Relaxed point defects in CdBe2Se3 (Fdd2)

Each is one defect in a periodic cell, named by the atoms that it adds and removes. Nearby atoms may have rearranged, and its site needn't be the most stable one. Unless it was free, the lattice is the bulk crystal's, which may come from another functional.

C in place of one Se atom (Be24CCd12Se35, charge -2), loosely relaxed in r2SCAN:
72
Lattice="0 0 -10.7676 0 11.6879 -5.3838 11.7255 0 -5.3838" pbc="T T T"
Cd 9.743 9.785 -18.776
Se 10.028 7.561 -17.445
Se 5.892 11.367 -17.359
Cd 7.771 7.612 -16.16
Be 3.905 11.678 -16.157
Be 11.723 11.649 -16.136
Be 7.834 11.686 -16.147
Be 11.661 7.478 -15.771
Se 8.036 1.904 -14.965
Se 3.679 9.747 -14.971
Se 11.517 1.863 -14.918
Se 11.495 9.751 -14.932
Se 8.032 9.906 -14.857
Se 0.207 9.95 -14.817
Se 7.75 5.501 -14.685
Se 3.913 6.139 -14.685
Be 10.379 5.952 -13.615
Cd 5.893 1.819 -13.489
Be 9.833 2.004 -13.509
Be 5.869 5.816 -13.519
Be 1.934 9.649 -13.455
Be 9.778 9.698 -13.473
Cd 5.825 9.839 -13.478
Be 1.952 5.835 -13.444
Se 10.047 3.951 -12.318
Se 9.594 7.765 -12.298
Se 2.113 3.929 -12.224
Se 5.641 4.056 -12.178
Se 6.087 7.589 -12.172
Se 1.711 7.73 -12.248
Se 9.76 0.31 -11.978
Se 1.984 11.377 -11.969
Se 9.799 11.384 -11.962
Cd 7.894 4.045 -10.855
Be 3.912 3.877 -10.81
Cd 3.855 7.617 -10.791
Cd 11.688 7.699 -10.753
Be 7.847 7.808 -10.836
Be 7.84 11.678 -10.768
Be 0.004 0.044 -10.744
Cd 0.047 4.467 -10.452
Se 4.122 1.901 -9.575
Se 7.622 9.75 -9.571
Se 7.624 1.788 -9.485
Se 4.116 9.906 -9.475
Se 3.891 5.508 -9.29
Se 11.698 5.534 -9.279
Se 7.87 6.151 -9.288
C 0.034 6.255 -9.191
Be 5.837 5.821 -8.158
Be 1.416 5.952 -8.229
Cd 1.945 1.848 -8.086
Be 5.881 1.98 -8.129
Be 5.847 9.678 -8.119
Cd 1.896 9.846 -8.072
Cd 9.814 1.864 -8.044
Be 9.781 5.829 -8.029
Se 6.085 3.908 -6.927
Se 5.637 7.747 -6.909
Se 1.701 4.125 -6.819
Se 2.128 7.599 -6.796
Se 9.621 4.076 -6.706
Se 5.845 0.302 -6.586
Cd 3.912 4.046 -5.478
Be 3.867 7.801 -5.451
Be 3.901 0.003 -5.373
Be 0.02 3.835 -5.428
Be 7.821 3.878 -5.432
Se 0.219 1.902 -4.189
Se 3.684 1.801 -4.098
Be 1.958 2.023 -2.696
Se 1.942 0.313 -1.202

C in place of one Se atom (Be24CCd12Se35, atomic moments summing to 1.1 μB), relaxed in r2SCAN:
72
Lattice="0 0 -10.7676 0 11.6879 -5.3838 11.7255 0 -5.3838" pbc="T T T"
Be 11.687 11.372 -21.343
Cd 10.011 9.933 -19.039
Se 9.996 7.689 -17.616
Se 5.891 11.368 -17.345
Cd 7.788 7.684 -16.199
Be 11.705 7.837 -16.207
Be 3.878 11.672 -16.187
Be 7.82 11.642 -16.149
Se 8.039 1.914 -14.963
Se 3.606 9.779 -14.98
Se 11.492 9.765 -14.962
Se 11.506 1.65 -14.827
Se 8.008 9.895 -14.816
C 0.385 10.083 -14.802
Se 7.815 5.559 -14.659
Se 3.93 6.16 -14.661
Be 1.663 9.714 -13.651
Cd 5.887 1.819 -13.473
Be 9.793 1.969 -13.481
Be 1.927 5.843 -13.476
Be 5.87 5.855 -13.458
Be 9.75 9.67 -13.464
Cd 5.751 9.858 -13.481
Be 9.802 5.849 -13.449
Se 2.152 3.914 -12.264
Se 9.99 3.919 -12.275
Se 1.698 7.774 -12.309
Se 5.641 4.078 -12.156
Se 6.089 7.62 -12.154
Se 9.608 7.77 -12.197
Se 9.757 0.27 -11.997
Se 1.927 11.345 -11.989
Se 9.804 11.329 -11.933
Be 11.719 0.006 -10.786
Be 3.907 3.856 -10.791
Cd 7.848 4.002 -10.773
Cd 3.845 7.665 -10.826
Be 7.818 7.841 -10.783
Be 3.894 11.658 -10.788
Be 7.815 11.665 -10.779
Cd 0.034 3.936 -10.736
Se 4.133 1.912 -9.588
Se 7.637 1.74 -9.458
Se 7.668 9.768 -9.545
Se 4.161 9.896 -9.481
Se 3.855 5.554 -9.273
Se 11.701 5.613 -9.312
Se 0.01 6.139 -9.302
Se 7.831 6.147 -9.28
Cd 1.996 1.825 -8.069
Be 5.885 1.983 -8.114
Be 5.846 5.839 -8.092
Be 1.911 5.866 -8.058
Be 9.787 5.867 -8.092
Be 5.882 9.689 -8.087
Cd 1.941 9.873 -8.125
Cd 9.826 1.804 -8.023
Se 6.087 3.928 -6.882
Se 5.619 7.754 -6.889
Se 1.737 4.089 -6.767
Se 9.576 4.101 -6.765
Se 2.114 7.65 -6.73
Se 5.836 0.308 -6.594
Be 0.004 3.885 -5.419
Be 7.846 3.863 -5.406
Cd 3.947 4.004 -5.376
Be 3.874 7.85 -5.407
Cd 0.009 7.976 -5.204
Se 0.203 1.935 -4.186
Se 3.665 1.732 -4.075
Be 1.933 1.963 -2.698
Se 1.891 0.258 -1.161

C in place of one Se atom (Be24CCd12Se35, charge +2), loosely relaxed in r2SCAN:
72
Lattice="0 0 -10.7676 0 11.6879 -5.3838 11.7255 0 -5.3838" pbc="T T T"
Be 11.67 11.662 -21.477
Cd 9.715 10.023 -18.703
Se 9.977 7.662 -17.559
Se 5.828 11.37 -17.378
Cd 7.771 7.719 -16.185
Be 11.719 7.857 -16.215
Cd 11.689 4.046 -16.06
Be 3.942 11.653 -16.12
Se 7.948 1.943 -15.014
Se 3.695 9.736 -14.969
Se 11.572 9.81 -14.963
Se 8.067 9.981 -14.909
Se 11.419 1.762 -14.848
Se 0.173 9.915 -14.795
Se 7.724 5.576 -14.695
Se 3.9 6.162 -14.643
Be 9.656 1.978 -13.498
Be 1.926 5.846 -13.508
Be 5.839 5.859 -13.461
Be 9.694 5.933 -13.548
Be 1.946 9.61 -13.524
Be 9.77 9.739 -13.524
Cd 5.878 9.807 -13.545
Cd 5.857 1.829 -13.442
Se 9.885 4.026 -12.373
Se 1.715 7.722 -12.297
Se 9.521 7.816 -12.313
Se 2.116 3.972 -12.198
Se 5.565 4.069 -12.187
Se 6.064 7.614 -12.156
Se 2.137 11.281 -12.037
Se 9.818 11.371 -11.97
Se 9.68 0.494 -11.909
Be 11.599 4.378 -11.126
Be 4.069 11.507 -10.953
Be 7.801 0.065 -10.852
Cd 7.792 4.107 -10.805
Cd 3.853 7.624 -10.808
Cd 11.613 7.726 -10.768
Be 7.794 7.874 -10.803
Be 7.81 11.659 -10.765
Be 3.897 3.842 -10.747
Be 1.033 11.566 -10.154
Se 4.054 1.899 -9.552
Se 7.627 9.778 -9.554
Se 7.518 1.837 -9.535
Se 4.151 9.867 -9.488
Se 3.868 5.524 -9.264
Se 11.654 5.49 -9.29
Se 0.005 6.219 -9.274
Se 7.804 6.199 -9.271
Cd 1.88 1.744 -8.096
Be 5.823 1.996 -8.132
Be 1.937 5.839 -8.102
Be 5.831 5.863 -8.084
Be 9.714 5.911 -8.099
Cd 1.98 9.734 -8.052
Be 5.863 9.671 -8.123
Cd 9.411 1.837 -7.857
Se 6.029 3.916 -6.882
Se 5.623 7.764 -6.885
Se 1.681 4.027 -6.802
Se 9.538 4.144 -6.765
Se 5.926 0.28 -6.658
Se 2.134 7.539 -6.709
Be 7.775 3.897 -5.418
Cd 3.885 4.136 -5.441
Be 3.898 7.827 -5.417
Se 3.508 1.568 -4.307
C 1.732 1.193 -3.762
Be 1.752 2.059 -2.304
Se 1.921 0.227 -1.12

C in place of one Se atom (Be24CCd12Se35, charge -1, atomic moments summing to 0.5 μB), relaxed in r2SCAN:
72
Lattice="0 0 -10.7676 0 11.6879 -5.3838 11.7255 0 -5.3838" pbc="T T T"
Cd 10.09 9.826 -19.176
Se 9.973 7.659 -17.583
Se 5.905 11.361 -17.355
Cd 7.783 7.678 -16.192
Be 11.699 7.829 -16.207
Be 7.855 11.633 -16.18
Be 3.897 11.672 -16.196
Be 11.722 11.678 -16.183
Be 0.08 11.423 -15.875
Se 8.035 1.91 -14.971
Se 3.638 9.773 -15.002
Se 11.497 9.763 -14.954
Se 11.512 1.723 -14.834
Se 8.016 9.896 -14.826
C 0.392 10.095 -14.822
Se 7.797 5.548 -14.654
Se 3.924 6.165 -14.659
Be 1.677 9.802 -13.721
Cd 5.894 1.817 -13.473
Be 9.796 1.954 -13.48
Be 1.905 5.854 -13.466
Be 5.858 5.855 -13.457
Cd 5.762 9.851 -13.496
Be 9.79 5.853 -13.436
Be 9.749 9.671 -13.447
Se 2.156 3.917 -12.276
Se 9.988 3.907 -12.269
Se 1.686 7.784 -12.312
Se 5.634 4.075 -12.152
Se 9.615 7.753 -12.205
Se 9.779 0.203 -12.053
Se 6.074 7.618 -12.148
Se 1.95 11.36 -11.984
Se 9.828 11.331 -11.917
Be 3.897 3.859 -10.788
Cd 0.025 3.981 -10.754
Cd 7.848 4.006 -10.765
Cd 3.821 7.671 -10.823
Be 7.825 7.841 -10.802
Be 7.841 11.647 -10.786
Be 3.887 11.665 -10.778
Cd 11.665 8.106 -10.431
Se 4.13 1.913 -9.586
Se 7.653 9.754 -9.551
Se 7.636 1.731 -9.479
Se 4.139 9.899 -9.469
Se 3.85 5.553 -9.263
Se 11.691 5.61 -9.313
Se 0.009 6.153 -9.28
Se 7.827 6.153 -9.273
Cd 1.985 1.817 -8.069
Be 5.886 1.963 -8.123
Be 5.845 5.841 -8.09
Be 9.79 5.856 -8.076
Be 5.88 9.684 -8.107
Cd 1.921 9.848 -8.082
Cd 9.818 1.773 -8.024
Be 1.903 5.878 -8.026
Se 6.078 3.912 -6.894
Se 5.616 7.753 -6.886
Se 1.73 4.077 -6.764
Se 9.556 4.073 -6.779
Se 2.041 7.64 -6.679
Se 5.837 0.303 -6.583
Be 0.001 3.889 -5.398
Be 7.837 3.858 -5.409
Cd 3.938 4.018 -5.383
Be 3.848 7.844 -5.427
Se 0.196 1.922 -4.196
Se 3.68 1.755 -4.082
Be 1.943 1.959 -2.709
Se 1.927 0.285 -1.178

C in place of one Se atom (Be24CCd12Se35, charge +1, atomic moments summing to 0.6 μB), loosely relaxed in r2SCAN:
72
Lattice="0 0 -10.7676 0 11.6879 -5.3838 11.7255 0 -5.3838" pbc="T T T"
Cd 9.813 9.916 -18.723
Se 9.991 7.606 -17.513
Se 5.888 11.409 -17.347
Cd 11.663 4.012 -16.154
Cd 7.76 7.722 -16.173
Be 11.684 0.002 -16.115
Be 3.946 11.667 -16.097
Se 7.966 1.952 -15.012
Se 3.707 9.75 -14.941
Se 11.55 9.761 -14.946
Se 8.053 9.976 -14.863
Se 11.48 1.765 -14.825
Se 0.203 9.895 -14.83
Se 7.78 5.573 -14.715
Se 3.92 6.156 -14.645
Be 9.676 2.162 -13.611
Cd 5.849 1.875 -13.483
Be 1.916 5.817 -13.498
Be 5.867 5.872 -13.464
Be 9.736 5.957 -13.536
Be 1.955 9.67 -13.482
Be 9.786 9.746 -13.474
Cd 5.849 9.863 -13.448
Se 9.844 4.034 -12.409
Se 1.734 7.74 -12.278
Se 9.569 7.828 -12.26
Se 2.18 3.954 -12.156
Se 5.616 4.107 -12.147
Se 6.092 7.631 -12.12
Se 9.862 11.491 -12.066
Se 2.048 11.356 -11.953
Se 9.744 0.668 -11.885
Be 11.419 3.234 -11.086
Cd 7.81 4.101 -10.765
Cd 3.866 7.639 -10.762
Be 0.012 7.818 -10.801
Be 7.841 7.874 -10.764
Be 7.696 0.087 -10.676
C 11.123 1.497 -10.658
Be 3.943 3.887 -10.711
Cd 11.643 7.533 -10.667
Be 3.935 11.658 -10.723
Be 0.224 11.656 -10.637
Se 4.162 1.917 -9.548
Se 7.691 9.853 -9.532
Se 7.599 1.857 -9.417
Se 4.161 9.9 -9.443
Se 11.691 5.335 -9.255
Se 0.017 6.163 -9.28
Se 3.855 5.537 -9.204
Se 7.848 6.201 -9.242
Cd 10.064 1.792 -8.488
Cd 2 1.799 -8.107
Be 9.818 5.809 -8.07
Be 5.853 5.88 -8.066
Be 5.894 9.717 -8.095
Be 5.879 2.03 -8.04
Be 1.878 5.779 -8.012
Cd 1.969 9.788 -8.047
Se 6.033 3.965 -6.859
Se 9.554 3.955 -6.891
Se 5.628 7.8 -6.88
Se 1.601 3.953 -6.721
Se 2.116 7.559 -6.709
Se 5.838 0.324 -6.558
Be 7.822 3.869 -5.473
Be 7.846 0.049 -5.44
Cd 3.851 4.06 -5.411
Be 3.883 7.818 -5.402
Se 3.548 1.792 -4.077
Be 2.422 2.005 -2.283
Se 1.957 0.255 -1.123
